Relaxed point defects in ScHfSb (P4/nmm)

Each is one defect in a periodic cell, named by the atoms that it adds and removes. Nearby atoms may have rearranged, and its site needn't be the most stable one. Unless it was free, the lattice is the bulk crystal's, which may come from another functional.

One Sc vacancy (Hf16Sb16Sc15), relaxed in r2SCAN:
47
Lattice="0 -8.3979 7.7694 -8.3979 0 7.7694 -16.7958 -16.7958 15.5389" pbc="T T T"
Sc -1.044 -5.254 5.136
Sc -5.237 -5.237 5.129
Sc -5.254 -1.044 5.136
Sb -3.149 -3.149 5.584
Hf -5.254 -7.348 7.764
Hf -7.348 -5.254 7.764
Hf -3.146 -5.249 7.766
Hf -5.249 -3.146 7.766
Sb -9.447 -9.447 9.952
Sb -5.249 -9.447 9.952
Sb -9.447 -5.249 9.952
Sc -7.348 -7.348 10.423
Sc -13.652 -13.652 12.905
Sc -9.46 -13.635 12.899
Sc -13.635 -9.46 12.899
Sc -9.442 -9.442 12.905
Sb -7.348 -11.551 13.353
Sb -11.547 -11.547 13.354
Sb -11.551 -7.348 13.353
Sb -7.348 -7.348 13.389
Hf -13.648 -15.746 15.547
Hf -9.443 -15.746 15.533
Hf -15.746 -13.648 15.547
Hf -11.55 -13.647 15.536
Hf -13.647 -11.55 15.536
Hf -9.447 -11.544 15.536
Hf -15.746 -9.443 15.533
Hf -11.544 -9.447 15.536
Sb -17.825 -17.825 17.714
Sb -13.667 -17.825 17.714
Sb -17.825 -13.667 17.714
Sb -13.667 -13.667 17.714
Sc -11.539 -15.746 18.169
Sc -15.746 -11.539 18.169
Sc -11.547 -11.547 18.162
Sc -17.858 -17.858 20.668
Sb -15.746 -19.941 21.122
Sb -19.941 -15.746 21.122
Sb -15.746 -15.746 21.098
Hf -17.844 -24.144 23.317
Hf -17.845 -19.948 23.305
Hf -24.144 -17.844 23.317
Hf -19.948 -17.845 23.305
Sb -22.045 -22.045 25.491
Sc -19.954 -24.144 25.939
Sc -24.144 -19.954 25.939
Sc -19.945 -19.945 25.931

One Hf vacancy (Hf15Sb16Sc16), relaxed in r2SCAN:
47
Lattice="0 -8.3979 7.7694 -8.3979 0 7.7694 -16.7958 -16.7958 15.5389" pbc="T T T"
Sc -5.249 -5.223 5.132
Sc -1.054 -5.248 5.124
Sc -5.249 -1.012 5.112
Sb -3.151 -3.119 5.611
Hf -5.249 -7.348 7.769
Hf -1.044 -7.348 7.76
Hf -7.349 -5.247 7.769
Sb -9.478 -9.445 9.928
Sb -5.249 -9.443 9.943
Sb -9.478 -5.251 9.928
Sc -7.374 -7.348 10.406
Sc -13.647 -13.684 12.882
Sc -9.443 -13.646 12.893
Sc -13.647 -9.473 12.902
Sc -9.452 -9.448 12.893
Sb -7.358 -7.348 13.339
Sb -11.549 -11.578 13.381
Sb -7.346 -11.517 13.381
Sb -11.552 -7.348 13.365
Hf -9.453 -15.746 15.529
Hf -15.642 -13.751 15.539
Hf -11.651 -13.751 15.539
Hf -13.647 -11.553 15.549
Hf -9.448 -11.547 15.539
Hf -15.747 -9.449 15.539
Hf -11.546 -9.449 15.539
Sb -13.647 -17.855 17.738
Sb -17.815 -17.843 17.697
Sb -17.815 -13.649 17.697
Sb -13.647 -13.637 17.738
Sc -15.708 -15.746 18.196
Sc -11.585 -15.746 18.196
Sc -15.746 -11.543 18.185
Sc -11.547 -11.543 18.185
Sc -17.841 -17.846 20.663
Sb -15.744 -19.975 21.15
Sb -19.936 -15.746 21.109
Sb -15.742 -15.746 21.134
Hf -19.944 -22.043 23.308
Hf -22.045 -19.939 23.318
Hf -17.846 -19.945 23.308
Hf -24.04 -17.742 23.308
Hf -20.049 -17.742 23.308
Sb -22.045 -22.049 25.482
Sc -19.919 -24.144 25.945
Sc -24.144 -19.95 25.954
Sc -19.945 -19.95 25.954

One Sb vacancy (Hf16Sb15Sc16, net moment 1 μB), relaxed in r2SCAN:
47
Lattice="0 -8.3979 7.7694 -8.3979 0 7.7694 -16.7958 -16.7958 15.5389" pbc="T T T"
Sc -1.042 -5.256 5.118
Sc -5.256 -1.042 5.118
Sc -5.248 -5.248 5.169
Sb -3.149 -3.149 5.593
Hf -5.267 -7.348 7.705
Hf -7.348 -5.267 7.705
Hf -3.149 -5.259 7.771
Hf -5.259 -3.149 7.771
Sb -9.441 -9.441 9.928
Sb -5.255 -9.441 9.928
Sb -9.441 -5.255 9.928
Sc -7.348 -7.348 10.389
Sc -13.654 -13.654 12.887
Sc -9.448 -13.646 12.939
Sc -13.646 -9.448 12.939
Sc -9.44 -9.44 12.887
Sb -7.348 -11.531 13.349
Sb -11.531 -7.348 13.349
Sb -11.547 -11.547 13.362
Sb -7.348 -7.348 13.355
Hf -13.657 -15.746 15.544
Hf -9.43 -15.746 15.475
Hf -15.746 -13.657 15.544
Hf -11.547 -13.657 15.54
Hf -13.657 -11.547 15.54
Hf -9.437 -11.547 15.54
Hf -15.746 -9.43 15.475
Hf -11.547 -9.437 15.54
Sb -17.834 -17.834 17.734
Sb -13.658 -17.834 17.734
Sb -17.834 -13.658 17.734
Sb -13.658 -13.658 17.734
Sc -11.556 -15.746 18.178
Sc -15.746 -11.556 18.178
Sc -11.547 -11.547 18.178
Sc -15.746 -15.746 18.373
Sc -17.846 -17.846 20.708
Sb -15.746 -19.962 21.118
Sb -19.962 -15.746 21.118
Hf -17.835 -24.144 23.314
Hf -17.835 -19.945 23.309
Hf -24.144 -17.835 23.314
Hf -19.945 -17.835 23.309
Sb -22.051 -22.051 25.467
Sc -19.936 -24.144 25.948
Sc -24.144 -19.936 25.948
Sc -19.945 -19.945 25.948
